Relaxed structures: RbAuSeS2

Films of RbAuSeS2 were cut with (001), (010), (100) or (110) faces. Each has the bulk's composition, and bare surfaces. Indices refer to the conventional cell of the ordered crystal (C2/c). The in-plane lattice was held at the bulk's, and all atoms relaxed.

RbAuSeS2 (C2/c), relaxed in PBEsol:
{"group": "C2/c", "cell": {"a": 6.35, "b": 12.379, "c": 7.179, "beta": 107.5}, "sites": [["Au", "4e", 0, 0.4249, 0.25], ["Rb", "4e", 0, 0.1422, 0.25], ["S", "8f", 0.2362, 0.4128, 0.0648], ["Se", "4e", 0, 0.1991, 0.75]]}

RbAuSeS2 (C2/c), relaxed in r2SCAN+D4:
{"group": "C2/c", "cell": {"a": 6.438, "b": 12.511, "c": 7.271, "beta": 105.89}, "sites": [["Au", "4e", 0, 0.4212, 0.25], ["Rb", "4e", 0, 0.143, 0.25], ["S", "8f", 0.2451, 0.4119, 0.0734], ["Se", "4e", 0, 0.1978, 0.75]]}

The (001) surface of RbAuSeS2 (C2/c), 13.7 Å film, relaxed in r2SCAN:
20
Lattice="7.1218 0.0102 0 -2.959 5.7684 0 0 0 25.8058" pbc="T T F"
S -0.22 3.488 6.367
Rb 3.577 3.23 7.392
Au 0.413 1.67 7.607
Se 0.227 5.181 7.754
S -1.702 5.681 8.804
S 5.122 1.697 9.879
Se 3.244 2.192 11.016
Au 3.069 5.746 11.095
Rb -0.083 4.15 11.271
S 3.785 3.944 12.319
S 0.433 1.728 13.486
Rb 4.301 1.521 14.535
Au -1.81 5.694 14.711
Se 0.974 3.479 14.789
S -0.905 3.974 15.927
S 2.96 5.759 17.002
Se 3.991 0.49 18.052
Au 3.805 4.001 18.199
Rb 0.641 2.441 18.414
S 4.437 2.184 19.439

The (001) surface of RbAuSeS2 (C2/c), 13.7 Å film, relaxed in PBEsol:
20
Lattice="6.9568 0 0 -2.8986 5.6505 0 0 0 25.8058" pbc="T T F"
S -0.345 3.598 6.532
Rb 3.382 3.369 7.589
Au 0.257 1.818 7.821
Se 0.146 5.281 7.927
S 1.131 0.11 9.051
S 4.962 1.702 9.896
Se 3.101 2.171 11.11
Au 5.916 0.046 11.156
Rb -0.096 4.089 11.297
S 3.697 3.917 12.427
S 0.416 1.629 13.379
Rb 4.208 1.457 14.508
Au -1.804 5.5 14.65
Se 1.011 3.375 14.696
S -0.85 3.843 15.91
S 2.982 5.436 16.755
Se 3.966 0.265 17.879
Au 3.855 3.727 17.984
Rb 0.73 2.176 18.217
S 4.457 1.947 19.273

The (001) surface of RbAuSeS2 (C2/c), 13.7 Å film, relaxed in r2SCAN+D4:
20
Lattice="7.0357 -0.0088 0 -2.9386 5.7285 0 0 0 25.8058" pbc="T T F"
S -0.22 3.503 6.433
Rb 3.503 3.247 7.416
Au 0.386 1.684 7.686
Se 0.226 5.183 7.837
S -1.706 5.664 8.892
S 5.048 1.716 9.89
Se 3.161 2.186 11.025
Au 5.951 0.001 11.116
Rb -0.096 4.147 11.33
S 3.703 3.923 12.349
S 0.449 1.69 13.457
Rb 4.248 1.466 14.476
Au -1.8 5.612 14.69
Se 0.991 3.427 14.781
S -0.896 3.897 15.916
S 2.92 5.678 16.914
Se 3.926 0.43 17.969
Au 3.766 3.929 18.119
Rb 0.649 2.366 18.39
S 4.372 2.11 19.372

The (010) surface of RbAuSeS2 (C2/c), 12.4 Å film, relaxed in r2SCAN:
20
Lattice="7.3595 0.1604 0 -1.8201 6.2237 0 0 0 24.1191" pbc="T T F"
Se 4.61 3.232 6.35
Rb 0.93 3.152 7.176
S 3.812 1.632 7.706
S 5.407 4.832 7.706
Au 5.52 0.12 7.802
Au 1.84 0.04 9.927
S 0.122 1.553 10.027
S 1.738 4.751 10.027
Rb 4.61 3.232 10.641
Se 0.93 3.152 11.392
Se 5.52 0.12 12.727
Rb 1.84 0.04 13.478
S 6.328 1.719 14.093
S 2.891 4.745 14.093
Au 4.61 3.232 14.193
Au 0.93 3.152 16.317
S 2.637 1.64 16.413
S -0.778 4.664 16.413
Rb 5.52 0.12 16.944
Se 1.84 0.04 17.769

The (010) surface of RbAuSeS2 (C2/c), 12.4 Å film, relaxed in PBEsol:
20
Lattice="7.1791 -0.0021 0 -1.9093 6.0567 0 0 0 24.1191" pbc="T T F"
Se 4.43 3.027 6.481
Rb 0.84 3.028 7.273
S 3.618 1.427 7.845
S 5.241 4.627 7.845
Au 5.384 -0.002 7.99
Au 1.795 -0.001 9.905
S 0.013 1.428 10.05
S 1.667 4.628 10.05
Rb 4.43 3.027 10.698
Se 0.84 3.028 11.436
Se 5.384 -0.002 12.683
Rb 1.795 -0.001 13.422
S 6.211 1.598 14.069
S 2.648 4.455 14.069
Au 4.43 3.027 14.214
Au 0.84 3.028 16.129
S 2.606 1.599 16.274
S -0.926 4.456 16.274
Rb 5.384 -0.002 16.846
Se 1.795 -0.001 17.638

The (010) surface of RbAuSeS2 (C2/c), 12.4 Å film, relaxed in r2SCAN+D4:
20
Lattice="7.2696 0.1001 0 -1.8476 6.1672 0 0 0 24.1191" pbc="T T F"
Se 4.528 3.159 6.395
Rb 0.894 3.109 7.201
S 3.726 1.564 7.754
S 5.331 4.754 7.754
Au 5.452 0.075 7.864
Au 1.817 0.025 9.942
S 0.082 1.518 10.049
S 1.705 4.699 10.049
Rb 4.528 3.159 10.671
Se 0.894 3.109 11.424
Se 5.452 0.075 12.695
Rb 1.817 0.025 13.448
S 6.264 1.666 14.07
S 2.793 4.652 14.07
Au 4.528 3.159 14.178
Au 0.894 3.109 16.255
S 2.62 1.62 16.365
S -0.832 4.597 16.365
Rb 5.452 0.075 16.918
Se 1.817 0.025 17.724

The (010) surface of RbAuSeS2 (C2/c), 12.4 Å film, relaxed in HSE06:
20
Lattice="7.5866 0.3627 0 -1.7075 6.3292 0 0 0 24.1191" pbc="T T F"
Se 4.836 3.437 6.145
Rb 1.043 3.255 7.148
Au 5.69 0.272 7.542
S 4.047 1.856 7.494
S 5.625 5.017 7.494
Au 1.897 0.091 9.97
S 0.246 1.674 10.028
S 1.839 4.837 10.028
Rb 4.836 3.437 10.465
Se 1.043 3.255 11.378
Se 5.69 0.272 12.741
Rb 1.897 0.091 13.654
S 6.486 1.854 14.091
Au 4.836 3.437 14.149
S 3.186 5.02 14.091
S 2.686 1.671 16.625
Au 1.043 3.255 16.577
S -0.6 4.839 16.625
Rb 5.69 0.272 16.971
Se 1.897 0.091 17.974

The (100) surface of RbAuSeS2 (C2/c), 12.1 Å film, relaxed in r2SCAN:
40
Lattice="12.6826 0 0 0 7.3595 0 0 0 24.9475" pbc="T T F"
Se 3.886 3.317 6.795
Se 8.796 6.997 6.795
S 1.732 3.426 7.292
S 10.951 7.105 7.292
Rb 8.393 3.606 7.981
Rb 4.29 7.286 7.981
Au 1.309 1.486 8.424
Au 11.374 5.166 8.424
S 7.614 0.454 8.534
S 5.069 4.133 8.534
S 11.525 3.276 9.735
S 1.158 6.955 9.735
Au 5.426 2.612 10.202
Au 7.257 6.292 10.202
Rb 10.72 0.209 10.862
Rb 1.962 3.889 10.862
Se 2.194 0.318 11.587
Se 10.488 3.998 11.587
S 5.709 1.227 12.008
S 6.973 4.907 12.008
S 0.632 1.244 12.939
S 12.051 4.923 12.939
Se 4.147 2.153 13.361
Se 8.536 5.833 13.361
Rb 8.303 2.262 14.085
Rb 4.379 5.942 14.085
Au 11.767 3.538 14.746
Au 0.915 7.218 14.746
S 5.183 2.875 15.213
S 7.499 6.555 15.213
S 11.41 2.017 16.413
S 1.273 5.697 16.413
Au 5.032 0.985 16.523
Au 7.65 4.665 16.523
Rb 2.052 2.544 16.966
Rb 10.631 6.224 16.966
S 8.073 2.725 17.656
S 4.609 6.405 17.656
Se 10.227 2.833 18.152
Se 2.455 6.513 18.152

The (100) surface of RbAuSeS2 (C2/c), 12.1 Å film, relaxed in PBEsol:
40
Lattice="12.3799 0 0 0 7.1791 0 0 0 24.9475" pbc="T T F"
Se 3.734 3.393 6.882
Se 8.646 6.983 6.882
S 1.596 3.559 7.462
S 10.783 7.149 7.462
Rb 4.069 0.009 7.969
Rb 8.311 3.598 7.969
S 7.36 0.567 8.583
Au 1.149 1.611 8.555
S 5.019 4.156 8.583
Au 11.231 5.2 8.555
S 11.321 3.291 9.823
S 1.059 6.881 9.823
Au 5.379 2.563 10.171
Au 7.001 6.153 10.171
Rb 10.418 0.328 10.961
Rb 1.962 3.917 10.961
Se 2.138 0.411 11.686
Se 10.242 4.001 11.686
S 5.597 1.054 11.873
S 6.783 4.643 11.873
S 0.593 1.357 13.075
S 11.787 4.946 13.075
Se 4.052 1.999 13.262
Se 8.327 5.589 13.262
Rb 8.152 2.083 13.986
Rb 4.228 5.672 13.986
Au 11.569 3.437 14.776
Au 0.811 7.026 14.776
S 5.131 2.708 15.124
S 7.249 6.298 15.124
Au 5.041 0.8 16.393
S 11.209 1.843 16.365
Au 7.339 4.389 16.393
S 1.17 5.433 16.365
Rb 2.121 2.401 16.978
Rb 10.259 5.991 16.978
S 7.786 2.44 17.486
S 4.593 6.03 17.486
Se 9.924 2.607 18.066
Se 2.456 6.196 18.066

The (100) surface of RbAuSeS2 (C2/c), 12.1 Å film, relaxed in HSE06:
40
Lattice="13.0922 0 0 0 7.5823 0 0 0 24.9475" pbc="T T F"
Se 4.025 3.075 6.686
Se 9.067 6.866 6.686
S 1.892 3.189 7.213
S 11.2 6.981 7.213
Rb 8.541 3.552 8
Rb 4.552 7.343 8
S 7.909 0.291 8.306
S 5.183 4.082 8.306
Au 1.516 1.302 8.44
Au 11.576 5.093 8.44
S 11.742 3.261 9.821
S 1.351 7.052 9.821
Au 5.517 2.724 10.114
Au 7.575 6.515 10.114
Rb 11.251 0.07 10.832
Rb 1.842 3.861 10.832
Se 2.329 0.252 11.661
Se 10.763 4.043 11.661
S 5.836 1.456 11.995
S 7.256 5.247 11.995
S 0.71 1.09 12.953
S 12.382 4.881 12.953
Se 4.217 2.293 13.287
Se 8.875 6.085 13.287
Rb 8.388 2.476 14.115
Rb 4.705 6.267 14.115
Au 12.063 3.613 14.833
Au 1.029 7.404 14.833
S 5.195 3.076 15.127
S 7.897 6.867 15.127
Au 5.03 1.243 16.507
Au 8.062 5.035 16.507
S 11.729 2.254 16.641
S 1.363 6.046 16.641
Rb 1.995 2.785 16.948
Rb 11.098 6.576 16.948
S 8.438 3.147 17.734
S 4.654 6.939 17.734
Se 10.572 3.262 18.262
Se 2.521 7.053 18.262

The (110) surface of RbAuSeS2 (C2/c), 10.9 Å film, relaxed in r2SCAN:
20
Lattice="7.3595 0.0705 0 -0.9101 7.0637 0 0 0 23.0639" pbc="T T F"
S 3.435 2.832 6.478
Au 1.467 1.827 7.017
Se 3.363 4.9 7.291
S 6.856 0.969 7.759
Rb -0.282 4.639 7.854
S 4.142 4.845 9.405
Rb 3.949 1.46 9.66
Se 0.133 0.525 9.875
S 0.731 2.583 10.589
Au 2.439 5.145 10.902
Au 6.492 3.137 12.162
S 0.84 5.629 12.475
Se 2.349 0.623 13.189
Rb 4.982 6.822 13.404
S 4.789 3.438 13.659
Rb 1.854 3.572 15.209
S 2.985 0.25 15.305
Se 5.568 3.382 15.773
Au 0.105 6.385 16.046
S 5.496 5.45 16.586

The (110) surface of RbAuSeS2 (C2/c), 10.9 Å film, relaxed in PBEsol:
20
Lattice="7.1791 -0.0009 0 -0.9546 6.891 0 0 0 23.0639" pbc="T T F"
S 3.434 2.692 6.527
Au 1.47 1.71 7.063
Se 3.311 4.776 7.302
S 6.681 0.827 7.81
Rb -0.263 4.492 7.866
S 4.03 4.782 9.436
Rb 3.896 1.438 9.713
Se 0.156 0.451 9.925
S 0.783 2.534 10.624
Au 2.284 4.984 10.885
Au 6.35 3.001 12.179
S 0.673 5.453 12.44
Se 2.254 0.644 13.139
Rb 4.739 6.547 13.351
S 4.605 3.203 13.628
Rb 1.719 3.495 15.197
S 2.908 0.267 15.254
Se 5.324 3.21 15.762
Au -0.015 6.276 16.001
S 5.201 5.293 16.537

The (110) surface of RbAuSeS2 (C2/c), 10.9 Å film, relaxed in HSE06:
20
Lattice="7.5832 0.1598 0 -0.854 7.2708 0 0 0 23.0639" pbc="T T F"
S 3.349 2.99 6.385
Au 1.392 1.982 6.978
Se 3.262 5.072 7.119
S 7.031 1.187 7.754
Rb -0.348 4.868 7.904
S 4.141 5.09 9.173
Rb 4.058 1.67 9.526
Se 0.057 0.661 9.861
S 0.661 2.683 10.588
Au 2.539 5.386 10.779
Au 6.76 3.258 12.285
S 1.056 5.8 12.476
Se 2.513 0.552 13.203
Rb 5.241 6.973 13.538
S 5.159 3.553 13.891
Rb 2.064 3.616 15.16
S 3.123 0.186 15.31
Se 6.038 3.571 15.945
Au 0.325 6.502 16.086
S 5.951 5.653 16.679
